Relaxed surfaces of W (Im-3m)

Miller indices refer to the conventional cell with roughly a = 3.2 Å. A slab's termination, or an adsorbate's site, needn't be the most stable one. Unless it was free, the lattice is the bulk crystal's, which may come from another functional.

A (110) slab (W7), relaxed in r2SCAN:
7
Lattice="2.7425 0 0 -0.9142 2.5857 0 0 0 28.1756" pbc="T T F"
W 0 0 7.436
W 0.914 1.293 9.598
W 0 0 11.846
W 0.914 1.293 14.088
W 0 0 16.329
W 0.914 1.293 18.577
W 0 0 20.74

A (211) slab (W12), relaxed in r2SCAN:
12
Lattice="2.7425 0 0 0 4.4785 0 0 0 28.9613" pbc="T T F"
W 2.663 0 7.54
W 0.897 2.239 8.637
W 1.854 0 9.949
W 0.01 2.239 11.233
W 0.914 0 12.56
W 1.818 2.239 13.834
W 0.01 0 15.128
W 0.914 2.239 16.401
W 1.818 0 17.729
W 2.717 2.239 19.012
W 0.932 0 20.325
W 1.908 2.239 21.421

A (310) slab (W16), relaxed in r2SCAN:
16
Lattice="3.1668 0 0 -1.5834 5.0072 0 0 0 29.7615" pbc="T T F"
W 1.584 4.937 7.562
W 0.001 3.054 8.367
W 1.584 1.013 9.35
W 1.584 3.999 10.385
W 0 1.991 11.368
W 0 5.004 12.375
W 1.583 3.004 13.379
W 0 1 14.378
W 0 4.007 15.384
W 1.583 2.004 16.382
W 0 0.003 17.387
W 0 3.016 18.393
W 1.583 1.008 19.376
W 1.583 3.994 20.412
W -0.001 1.953 21.394
W 1.583 0.071 22.2

A (411) slab (W21), relaxed in r2SCAN:
21
Lattice="4.4785 0 0 -2.2393 4.7502 0 0 0 29.6685" pbc="T T F"
W 2.239 4.709 7.559
W 2.239 2.197 8.207
W 0 4.225 8.831
W 0 1.578 9.566
W 2.239 3.658 10.375
W 2.239 1.031 11.106
W 0 3.156 11.851
W 0 0.527 12.587
W 2.239 2.635 13.348
W 0 4.748 14.09
W 0 2.111 14.834
W 2.239 4.225 15.579
W 2.239 1.587 16.321
W 0 3.695 17.081
W 0 1.067 17.817
W 2.239 3.191 18.562
W 2.239 0.565 19.293
W 0 2.645 20.103
W 2.239 4.747 20.838
W 2.239 2.025 21.462
W 0 4.264 22.109

A (431) slab (W25), relaxed in r2SCAN:
25
Lattice="2.7425 0 0 0.9142 9.3228 0 0 0 29.6455" pbc="T T F"
W 3.59 9.235 7.551
W 1.77 6.793 8.08
W 2.741 4.31 8.674
W 0.93 1.814 9.182
W 2.745 8.603 9.861
W 0.911 6.092 10.47
W 1.857 3.582 11.08
W 2.763 1.086 11.696
W 1.824 7.889 12.355
W 2.734 5.369 12.965
W 0.913 2.859 13.58
W 1.821 0.359 14.203
W 0.914 7.171 14.823
W 1.836 4.661 15.443
W 2.744 2.161 16.065
W 1.837 8.974 16.68
W 2.747 6.454 17.29
W 0.894 3.934 17.95
W 1.8 1.438 18.566
W 0.918 8.251 19.175
W 1.826 5.74 19.784
W 2.727 3.206 20.463
W 0.916 0.71 20.972
W 2.801 7.549 21.565
W 0.981 5.108 22.095

A (431) slab (W50), relaxed in r2SCAN:
50
Lattice="2.7425 0 0 -0.9142 18.6457 0 0 0 30.2665" pbc="T T F"
W 1.755 18.537 7.555
W -0.05 16.097 8.095
W 1.748 6.744 8.156
W -0.056 4.278 8.689
W 0.916 13.637 8.683
W 0.943 1.794 9.18
W 1.817 11.142 9.301
W 0.011 8.635 9.794
W 0.918 17.917 9.869
W 0.923 6.102 10.459
W 1.822 15.405 10.49
W 1.851 3.583 11.072
W 0.002 12.904 11.099
W 0.023 1.08 11.701
W 0.939 10.402 11.695
W 1.849 7.902 12.303
W -0.002 17.209 12.367
W -0.003 5.377 12.956
W 0.908 14.694 12.987
W 0.909 2.859 13.578
W 1.823 12.182 13.588
W 1.819 0.353 14.209
W 0.002 9.678 14.196
W 0.909 7.175 14.806
W 1.826 16.491 14.84
W 1.831 4.665 15.426
W 0.005 13.981 15.46
W 0.01 2.157 16.058
W 0.912 11.478 16.071
W 1.834 8.973 16.678
W 0.005 18.297 16.688
W 0.006 6.462 17.279
W 0.918 15.779 17.31
W 0.916 3.946 17.899
W 1.808 13.254 17.963
W 1.805 1.43 18.565
W -0.025 10.754 18.571
W 0.912 8.252 19.167
W 1.805 17.572 19.195
W 1.835 5.75 19.777
W -0.009 15.054 19.808
W -0.004 3.238 20.397
W 0.904 12.521 20.472
W 1.84 10.013 20.965
W 0.885 0.716 21.086
W -0.002 7.518 21.584
W 0.97 16.878 21.578
W 1.909 14.412 22.111
W 0.964 5.059 22.172
W 1.901 2.619 22.712

A (321) slab (W19), relaxed in r2SCAN:
19
Lattice="2.7425 0 0 -0.9142 6.8411 0 0 0 29.9746" pbc="T T F"
W 1.745 6.785 7.549
W -0.055 4.387 8.304
W 0.935 1.963 9.015
W 0.919 6.356 9.905
W 1.85 3.909 10.741
W 0.022 1.471 11.588
W -0.003 5.861 12.46
W 0.91 3.414 13.301
W 1.824 0.977 14.145
W 1.828 5.375 14.987
W 0.004 2.933 15.83
W 0.918 0.495 16.674
W 0.917 4.889 17.515
W 1.807 2.438 18.387
W 2.721 0 19.234
W -0.005 4.394 20.069
W 0.893 1.946 20.959
W 0.969 6.363 21.671
W 1.911 3.965 22.426

A (210) slab (W44), relaxed in r2SCAN:
44
Lattice="3.1668 0 0 0 14.1624 0 0 0 30.3186" pbc="T T F"
W 0 14.042 7.576
W 1.583 12.066 8.144
W 1.583 4.855 8.243
W 0 2.884 8.795
W 0 9.949 8.857
W 1.583 0.711 9.478
W 1.583 7.804 9.499
W 0 5.68 10.163
W 0 12.731 10.242
W 1.583 3.526 10.915
W 1.583 10.605 10.908
W 0 1.402 11.617
W 0 8.479 11.598
W 1.583 6.366 12.315
W 1.583 13.446 12.345
W 0 4.247 13.024
W 0 11.319 13.049
W 1.583 2.124 13.744
W 1.583 9.203 13.739
W 0 7.086 14.443
W 0 14.16 14.455
W 1.583 4.96 15.147
W 1.583 12.035 15.171
W 0 2.835 15.864
W 0 9.909 15.876
W 1.583 0.708 16.575
W 1.583 7.791 16.58
W 0 5.676 17.269
W 0 12.748 17.294
W 1.583 3.549 17.974
W 1.583 10.629 18.003
W 0 1.431 18.701
W 0 8.516 18.72
W 1.583 6.39 19.411
W 1.583 13.469 19.403
W 0 4.264 20.077
W 0 11.315 20.156
W 1.583 2.121 20.841
W 1.583 9.191 20.82
W 0 7.046 21.462
W 0 14.111 21.524
W 1.583 12.14 22.076
W 1.583 4.929 22.175
W 0 2.953 22.743
